Relaxed structures: SrMgAu5

In SrMgAu5, every Au atom was replaced by Zn, Ag or Cd. Each began in the structure of SrMgAu5, and the atoms and the lattice relaxed within its symmetry.

SrMgAu5 (I-4m2), relaxed in r2SCAN+D4:
{"group": "I-4m2", "cell": {"a": 7.198, "c": 5.39}, "sites": [["Au", "2c", 0, 0.5, 0.25], ["Au", "8g", 0.1962, 0.1962, 0.5], ["Mg", "2d", 0, 0.5, 0.75], ["Sr", "2a", 0, 0, 0]]}

SrMgZn5 (I-4m2), relaxed in PBEsol:
{"group": "I-4m2", "cell": {"a": 6.863, "c": 5.347}, "sites": [["Mg", "2d", 0, 0.5, 0.75], ["Sr", "2a", 0, 0, 0], ["Zn", "2c", 0, 0.5, 0.25], ["Zn", "8g", 0.1867, 0.1867, 0.5]]}

SrMgZn5 (I-4m2), relaxed in r2SCAN+D4:
{"group": "I-4m2", "cell": {"a": 6.879, "c": 5.383}, "sites": [["Mg", "2d", 0, 0.5, 0.75], ["Sr", "2a", 0, 0, 0], ["Zn", "2c", 0, 0.5, 0.25], ["Zn", "8g", 0.1861, 0.1861, 0.5]]}

SrMgAg5 (I-4m2), relaxed in r2SCAN+D4:
{"group": "I-4m2", "cell": {"a": 7.239, "c": 5.456}, "sites": [["Ag", "2c", 0, 0.5, 0.25], ["Ag", "8g", 0.194, 0.194, 0.5], ["Mg", "2d", 0, 0.5, 0.75], ["Sr", "2a", 0, 0, 0]]}

SrMgCd5 (I-4m2), relaxed in PBEsol:
{"group": "I-4m2", "cell": {"a": 7.507, "c": 5.704}, "sites": [["Cd", "2c", 0, 0.5, 0.25], ["Cd", "8g", 0.1921, 0.1921, 0.5], ["Mg", "2d", 0, 0.5, 0.75], ["Sr", "2a", 0, 0, 0]]}

SrMgCd5 (I-4m2), relaxed in r2SCAN+D4:
{"group": "I-4m2", "cell": {"a": 7.55, "c": 5.752}, "sites": [["Cd", "2c", 0, 0.5, 0.25], ["Cd", "8g", 0.1918, 0.1918, 0.5], ["Mg", "2d", 0, 0.5, 0.75], ["Sr", "2a", 0, 0, 0]]}

SrMgZn5 (I-4m2), held on the lattice of SrMgAu5, relaxed in r2SCAN:
{"group": "I-4m2", "cell": {"a": 7.228, "c": 5.409}, "sites": [["Mg", "2d", 0, 0.5, 0.75], ["Sr", "2a", 0, 0, 0], ["Zn", "2c", 0, 0.5, 0.25], ["Zn", "8g", 0.1866, 0.1866, 0.5]]}

SrMgZn5 (I-4m2), held on the lattice of SrMgAu5, relaxed in PBEsol:
{"group": "I-4m2", "cell": {"a": 7.148, "c": 5.373}, "sites": [["Mg", "2d", 0, 0.5, 0.75], ["Sr", "2a", 0, 0, 0], ["Zn", "2c", 0, 0.5, 0.25], ["Zn", "8g", 0.1869, 0.1869, 0.5]]}

SrMgZn5 (I-4m2), held on the lattice of SrMgAu5, relaxed in r2SCAN+D4:
{"group": "I-4m2", "cell": {"a": 7.199, "c": 5.39}, "sites": [["Mg", "2d", 0, 0.5, 0.75], ["Sr", "2a", 0, 0, 0], ["Zn", "2c", 0, 0.5, 0.25], ["Zn", "8g", 0.1867, 0.1867, 0.5]]}
